Relaxed structures from a DFT study of interstitial O in a stack of orthorhombic Hf0.5Zr0.5O2 between W(001) electrodes

They can include metastable forms and reference structures, such as a clean host or a free molecule. Learned potentials proposed many of the starting structures, and made any amorphous part.

A periodic cell (Hf30O121W78Zr30), relaxed in r2SCAN:
259
Lattice="11.3919 0 0 0.3881 11.6729 0 0.2704 -0.4301 26.0584" pbc="T T T"
W 10.242 6.934 0.034
W 9.527 11.449 0.05
W 10.927 2.418 0.078
W 4.045 3.32 0.077
W 8.357 4.228 0.054
W 11.326 0.202 1.449
W 8.744 2.016 1.43
W 10.616 4.71 1.433
W 1.052 7.408 1.448
W 9.868 9.173 1.423
W 2.865 10.049 1.426
W 7.304 10.981 1.427
W 4.29 1.122 1.541
W 1.774 2.915 1.452
W 6.217 3.802 1.472
W 3.663 5.555 1.502
W 8.045 6.51 1.458
W 5.497 8.334 1.494
W 5.092 10.532 3.047
W 2.14 0.664 3.089
W 6.554 1.561 3.058
W 10.963 2.471 3.098
W 3.993 3.364 3.127
W 8.412 4.257 3.107
W 1.415 5.134 3.067
W 5.864 6.061 3.085
W 10.248 6.947 3.093
W 3.276 7.826 3.054
W 7.689 8.743 3.072
W 0.702 9.632 3.084
W 9.522 11.424 3.076
W 11.346 0.22 4.595
W 4.351 1.118 4.598
W 8.758 2.016 4.598
W 1.79 2.906 4.595
W 6.204 3.815 4.625
W 10.6 4.72 4.619
W 3.632 5.603 4.63
W 8.049 6.502 4.645
W 1.068 7.388 4.594
W 5.493 8.303 4.626
W 9.908 9.184 4.609
W 2.907 10.083 4.57
W 7.314 10.996 4.551
W 2.154 0.64 6.242
W 6.579 1.585 6.217
W 10.968 2.494 6.234
W 4.001 3.406 6.248
W 1.395 5.106 6.213
W 5.871 6.062 6.223
W 3.289 7.856 6.185
W 7.744 8.793 6.191
W 0.775 9.639 6.196
W 5.102 10.525 6.185
W 9.534 11.418 6.163
W 8.397 4.239 6.268
W 10.247 6.971 6.279
W 7.314 10.984 7.526
W 4.379 1.139 7.609
W 1.785 2.854 7.614
W 1.122 7.34 7.635
W 11.21 0.133 7.66
W 6.132 3.859 7.72
W 10.566 4.816 7.743
W 2.998 10.036 7.662
W 8.863 2.035 7.766
W 3.629 5.705 7.826
W 7.954 6.605 7.801
W 5.567 8.31 7.784
W 10.193 9.332 7.831
O 7.198 7.7 9.221
O 7.402 -0.129 9.332
O 10.112 1.023 9.252
O 2.039 6.389 9.269
O 4.641 6.946 9.26
Hf 8.235 4.426 9.504
O 4.429 0.963 9.624
O 1.204 2.486 9.595
O 3.07 10.256 9.642
O 11.21 4.782 9.695
O 6.241 3.523 9.849
O 9.656 9.57 9.755
Hf 2.41 0.634 9.873
Hf 1.807 4.457 10.139
Hf 7.619 9.549 10.134
Hf 6.355 1.39 10.236
Hf 10.568 2.801 10.261
Hf 4.161 8.679 10.377
Hf 5.289 5.25 10.492
Hf 0.744 7.494 10.538
Hf 10.931 11.092 10.528
O 3.491 4.504 11.321
O 5.87 9.124 11.31
O 0.995 -0.115 11.359
O 9.307 4.189 11.369
O 11.694 9.264 11.413
O 7.144 5.79 11.461
O 10.449 6.936 11.473
O 2.614 1.833 11.613
O 7.733 2.13 11.572
O 2.508 8.139 11.588
O 7.275 11.244 11.56
O 4.707 6.89 11.716
O 10.32 1.344 11.787
O 1.347 5.895 11.778
O 0.489 3.518 11.882
O 8.169 8.482 11.954
O 3.8 10.488 12.048
O 5.228 1.324 12.123
O 9.813 10.654 12.205
O 5.633 4.063 12.366
Zr 10.841 5.228 12.623
Zr 0.871 1.628 12.748
Zr 7.608 3.92 12.733
Zr 6.515 7.484 12.683
Zr 10.02 8.633 12.732
Zr 1.985 9.928 12.712
Zr 8.395 0.605 12.81
Zr 4.054 2.815 12.784
Zr 5.619 10.971 12.771
Zr 3.134 6.247 12.862
O 9.393 4.446 13.94
O 0.972 -0.101 13.976
O 3.354 4.57 14.018
O 10.272 6.901 13.975
O 0.462 9.048 14.002
O 5.835 9.212 13.959
O 2.504 2.09 14.099
O 7.864 2.285 14.094
O 4.943 6.71 14.131
O 7.379 11.415 14.096
O 0.738 5.245 14.432
O 11.465 2.611 14.497
O 2.486 7.311 14.465
O 7.636 7.518 14.478
O 4.548 0.224 14.594
O 9.686 0.562 14.552
O 7.009 4.926 14.568
O 9.43 9.52 14.617
O 3.125 9.86 14.584
O 5.14 2.86 14.708
Hf 2.654 0.196 15.332
Hf 9.604 2.546 15.302
Hf 1.769 3.669 15.304
Hf 5.1 4.875 15.309
Hf 8.697 5.974 15.272
Hf 0.561 7.232 15.262
Hf 4.232 8.314 15.317
Hf 7.507 9.552 15.272
Hf 11.127 10.637 15.258
Hf 6.255 1.314 15.357
O 9.327 4.239 16.525
O 10.243 6.715 16.476
O 5.749 9.054 16.542
O 2.414 1.879 16.589
O 7.794 2.067 16.61
O 3.315 4.394 16.558
O 4.858 6.556 16.65
O 11.769 8.887 16.621
O 7.265 11.211 16.569
O 1.256 11.371 16.552
O 10.262 1.634 17.041
O 1.302 6.278 17.005
O 8.176 8.612 17.026
O 10.009 10.665 16.995
O 5.15 1.314 17.128
O 0.651 3.635 17.05
O 5.773 3.991 17.14
O 7.605 5.99 17.111
O 3.087 8.316 17.076
O 3.688 10.956 17.108
Zr 8.577 0.502 17.823
Zr 10.952 5.176 17.759
Zr 10.021 8.677 17.823
Zr 5.582 10.976 17.846
Zr 0.749 1.566 17.865
Zr 4.053 2.862 17.867
Zr 7.653 3.956 17.865
Zr 3.147 6.311 17.874
Zr 6.489 7.522 17.859
Zr 2 9.839 17.896
O 10.391 6.954 18.963
O 7.014 -0.183 19.085
O 1.111 -0.073 19.136
O 2.542 2.148 19.13
O 9.493 4.437 19.11
O 3.491 4.636 19.111
O 5.903 9.311 19.118
O 7.948 2.296 19.186
O 5.051 6.836 19.267
O 0.537 9.145 19.354
O 9.775 0.595 19.497
O 0.831 5.253 19.521
O 9.434 9.77 19.46
O 4.645 0.297 19.633
O 11.493 2.606 19.59
O 7.818 7.657 19.556
O 3.309 9.834 19.623
O 5.239 2.894 19.701
O 7.049 4.949 19.681
O 2.618 7.295 19.655
Hf 0.645 7.207 20.233
Hf 7.57 9.665 20.24
Hf 8.821 6.073 20.308
Hf 2.796 0.067 20.433
Hf 6.408 1.335 20.416
Hf 9.618 2.552 20.406
Hf 1.781 3.637 20.351
Hf 5.116 4.986 20.367
Hf 11.125 10.755 20.547
Hf 4.333 8.349 20.593
O 10.396 6.687 21.432
O 7.54 11.188 21.582
O 2.535 1.83 21.655
O 9.457 4.315 21.718
O 3.273 4.439 21.654
O 6.171 8.924 21.715
O 1.463 11.216 21.698
O 7.931 2.207 21.785
O 10.294 1.048 21.873
O 4.854 6.515 21.888
O 10.449 9.553 21.931
O 0.58 3.442 22.046
O 5.776 3.905 22.033
O 7.683 6.266 22.021
O 1.315 6.442 21.991
O 5.266 1.21 22.131
O 4.105 10.813 22.1
O 3.118 8.29 22.275
Zr 4.15 2.796 22.573
Zr 7.6 4.304 22.717
Zr 0.786 1.356 22.752
Zr 11.182 5.313 22.778
Zr 3.061 6.3 23.03
Zr 6.03 10.98 22.97
Zr 6.427 7.425 23.328
Zr 8.902 1.245 23.508
Zr 2.879 9.905 23.607
Zr 10.229 8.941 23.9
O 6.983 0.65 24.024
O 1.524 5.069 24.01
O 8.068 8.482 23.964
O 0.957 9.232 24.024
O 1.96 0.323 24.099
O 6.61 5.443 24.135
O 10.403 6.66 24.109
O 5.213 9.395 24.118
O 9.813 11.018 24.099
O 10.874 1.913 24.214
O 8.521 3.279 24.209
O 3.845 3.411 24.352
W 6.491 0.839 25.904
W 1.816 5.032 25.913
W 5.214 10.24 25.922
W 2.485 0.116 26.024
W 6.058 5.845 25.964
W 3.687 7.139 25.983
W 7.872 8.28 26.019
W 0.99 9.212 26.037
